Relaxed crystal structures

KCrCl3 (P21/c), relaxed in r2SCAN+rVV10:
{"group": "P2_1/c", "cell": {"a": 3.998, "b": 13.899, "c": 8.625, "beta": 94.64}, "sites": [["K", "4e", 0.7754, 0.1726, 0.5632], ["Cr", "4e", 0.2391, 0.0509, 0.1626], ["Cl", "4e", 0.2699, 0.2049, 0.2757], ["Cl", "4e", 0.7033, 0.9926, 0.3275], ["Cl", "4e", 0.8019, 0.1022, 0.9683]]}

CsCrCl3 (P21/c), relaxed in r2SCAN+rVV10:
{"group": "P2_1/c", "cell": {"a": 4.111, "b": 15.06, "c": 9.12, "beta": 94.09}, "sites": [["Cs", "4e", 0.7791, 0.1707, 0.5615], ["Cr", "4e", 0.2296, 0.0479, 0.1535], ["Cl", "4e", 0.2655, 0.1904, 0.2578], ["Cl", "4e", 0.684, 0.9975, 0.309], ["Cl", "4e", 0.814, 0.0949, 0.9656]]}

K2CrCl4 (P21/c), relaxed in r2SCAN+rVV10:
{"group": "P2_1/c", "cell": {"a": 4.207, "b": 11.86, "c": 7.53, "beta": 91.28}, "sites": [["Cr", "2a", 0, 0, 0], ["K", "4e", 0.481, 0.3218, 0.0878], ["Cl", "4e", 0.4044, 0.0553, 0.2161], ["Cl", "4e", 0.9847, 0.1857, 0.8831]]}

Rb2CrCl4 (P21/c), relaxed in r2SCAN+rVV10:
{"group": "P2_1/c", "cell": {"a": 4.344, "b": 12.176, "c": 7.842, "beta": 90.77}, "sites": [["Cr", "2a", 0, 0, 0], ["Rb", "4e", 0.4832, 0.3245, 0.0837], ["Cl", "4e", 0.3814, 0.0572, 0.2073], ["Cl", "4e", 0.9858, 0.1796, 0.8838]]}

KTlCrCl4 (P21), relaxed in r2SCAN+rVV10:
{"group": "P2_1", "cell": {"a": 4.138, "b": 11.757, "c": 7.815, "beta": 91.09}, "sites": [["Cr", "2a", 0.9975, 0.002, 0.7546], ["K", "2a", 0.4758, 0.3308, 0.8317], ["Tl", "2a", 0.527, 0.6777, 0.6652], ["Cl", "2a", 0.4163, 0.061, 0.9527], ["Cl", "2a", 0.6014, 0.9366, 0.5464], ["Cl", "2a", 0.9774, 0.1881, 0.6352], ["Cl", "2a", 0.02, 0.818, 0.8789]]}

Be2CrCl6 (C2/m), relaxed in r2SCAN+rVV10:
{"group": "C2/m", "cell": {"a": 6.421, "b": 10.505, "c": 5.958, "beta": 92.59}, "sites": [["Be", "4i", 0.323, 0, 0.3655], ["Cr", "2a", 0, 0, 0], ["Cl", "4i", 0.3641, 0, 0.7074], ["Cl", "8j", 0.1708, 0.1513, 0.2386]]}

K2CaCrCl6 (P-1), relaxed in r2SCAN+rVV10:
{"group": "P-1", "cell": {"a": 4.054, "b": 14.562, "c": 8.601, "alpha": 93.56, "beta": 92.16, "gamma": 89.15}, "sites": [["K", "2i", 0.7716, 0.1677, 0.579], ["K", "2i", 0.753, 0.306, 0.0878], ["Cr", "2i", 0.2298, 0.0481, 0.1677], ["Ca", "2i", 0.2552, 0.4453, 0.6803], ["Cl", "2i", 0.2528, 0.1957, 0.2956], ["Cl", "2i", 0.6873, 0.9928, 0.323], ["Cl", "2i", 0.8032, 0.0971, 0.98], ["Cl", "2i", 0.2642, 0.2831, 0.8018], ["Cl", "2i", 0.7582, 0.5284, 0.8428], ["Cl", "2i", 0.7475, 0.3913, 0.4773]]}

K2BaCrCl6 (P-1), relaxed in r2SCAN+rVV10:
{"group": "P-1", "cell": {"a": 4.276, "b": 15.789, "c": 8.241, "alpha": 95.68, "beta": 93.49, "gamma": 89.95}, "sites": [["K", "2i", 0.7887, 0.1543, 0.5991], ["K", "2i", 0.7512, 0.2802, 0.1217], ["Cr", "2i", 0.2338, 0.0458, 0.1735], ["Ba", "2i", 0.2571, 0.443, 0.7309], ["Cl", "2i", 0.2641, 0.1826, 0.3159], ["Cl", "2i", 0.6845, 0.9966, 0.3224], ["Cl", "2i", 0.8231, 0.0905, 0.9809], ["Cl", "2i", 0.305, 0.2616, 0.8059], ["Cl", "2i", 0.766, 0.5672, 0.8849], ["Cl", "2i", 0.7368, 0.3946, 0.4757]]}

K2CrCl4 (P21/c), relaxed in r2SCAN:
{"group": "P2_1/c", "cell": {"a": 4.29, "b": 11.973, "c": 7.578, "beta": 91.78}, "sites": [["Cr", "2a", 0, 0, 0], ["K", "4e", 0.4777, 0.32, 0.0904], ["Cl", "4e", 0.3962, 0.0545, 0.2169], ["Cl", "4e", 0.9826, 0.1847, 0.8853]]}
